Relaxed surfaces of Co2Pd (I4/mmm)

Miller indices refer to the conventional cell with roughly a = 2.6 Å, c = 10.7 Å. A slab's termination, or an adsorbate's site, needn't be the most stable one. Unless it was free, the lattice is the bulk crystal's, which may come from another functional.

A (103) slab (10 Co and 5 Pd atoms, net moment 21.2 μB), relaxed in r2SCAN:
15
Lattice="2.6171 0 0 -1.3085 6.677 0 0 0 22.8663" pbc="T T F"
Pd 1.313 5.175 7.114
Co -0.031 2.784 7.254
Co 1.35 0.742 7.381
Co 0.012 1.246 9.307
Pd 1.3 3.616 9.324
Co 0.001 5.88 9.3
Co 1.313 6.423 11.332
Pd 1.309 2.061 11.433
Co -0.004 4.376 11.535
Pd 1.317 0.506 13.542
Co -0.012 2.877 13.56
Co 1.308 4.919 13.566
Co 1.268 3.38 15.485
Co 0.031 1.338 15.613
Pd -0.004 5.624 15.752

A (001) slab (6 Co and 3 Pd atoms, net moment 12.6 μB), relaxed in r2SCAN with the first 3 atoms held:
9
Lattice="2.6171 0 0 0 2.6171 0 0 0 28.5823" pbc="T T F"
Co 1.309 1.309 12.541
Co 0 0 14.14
Pd 1.309 1.309 16.041
Co 0 0 7.171
Co 1.309 1.309 8.735
Pd 0 0 10.646
Co 0 0 17.941
Co 1.309 1.309 19.566
Pd 0 0 21.405

A (102) slab (18 Co and 9 Pd atoms, net moment 38.1 μB), relaxed in r2SCAN:
27
Lattice="2.6171 0 0 0 12.0035 0 0 0 24.3979" pbc="T T F"
Pd 1.309 4.28 7.424
Co 0 6.526 7.416
Co 0 1.966 8.047
Co 1.309 11.928 8.386
Pd 0 9.697 8.527
Co 1.309 7.459 9.127
Co 0 5.415 9.485
Pd 1.309 3.189 9.873
Co 0 0.86 10.192
Co 1.309 10.843 10.553
Pd 0 8.622 11.035
Co 1.309 6.302 11.342
Co 0 4.307 11.923
Pd 1.309 2.008 12.199
Co 0 11.711 12.475
Co 1.309 9.716 13.056
Pd 0 7.397 13.363
Co 1.309 5.175 13.845
Co 0 3.156 14.206
Pd 1.309 0.826 14.525
Co 0 10.604 14.913
Co 1.309 8.56 15.271
Pd 0 6.322 15.871
Co 1.309 4.091 16.012
Co 0 2.049 16.351
Co 0 9.493 16.982
Pd 1.309 11.739 16.974

A (101) slab (10 Co and 5 Pd atoms, net moment 21.2 μB), relaxed in r2SCAN:
15
Lattice="2.6171 0 0 -1.3085 5.5574 0 0 0 26.1022" pbc="T T F"
Co 1.275 1.527 7.424
Pd 1.279 4.896 7.849
Co -0.022 2.818 8.886
Co 1.309 0.878 9.67
Pd 1.301 4.333 10.511
Co 0 2.144 11.337
Co 1.306 0.296 12.246
Pd 1.309 3.709 13.051
Co 0.002 1.564 13.857
Co 0 5.273 14.765
Pd 1.316 3.084 15.592
Co -0.001 0.982 16.432
Co 0.022 4.6 17.217
Pd 1.338 2.522 18.253
Co 0.034 0.333 18.678
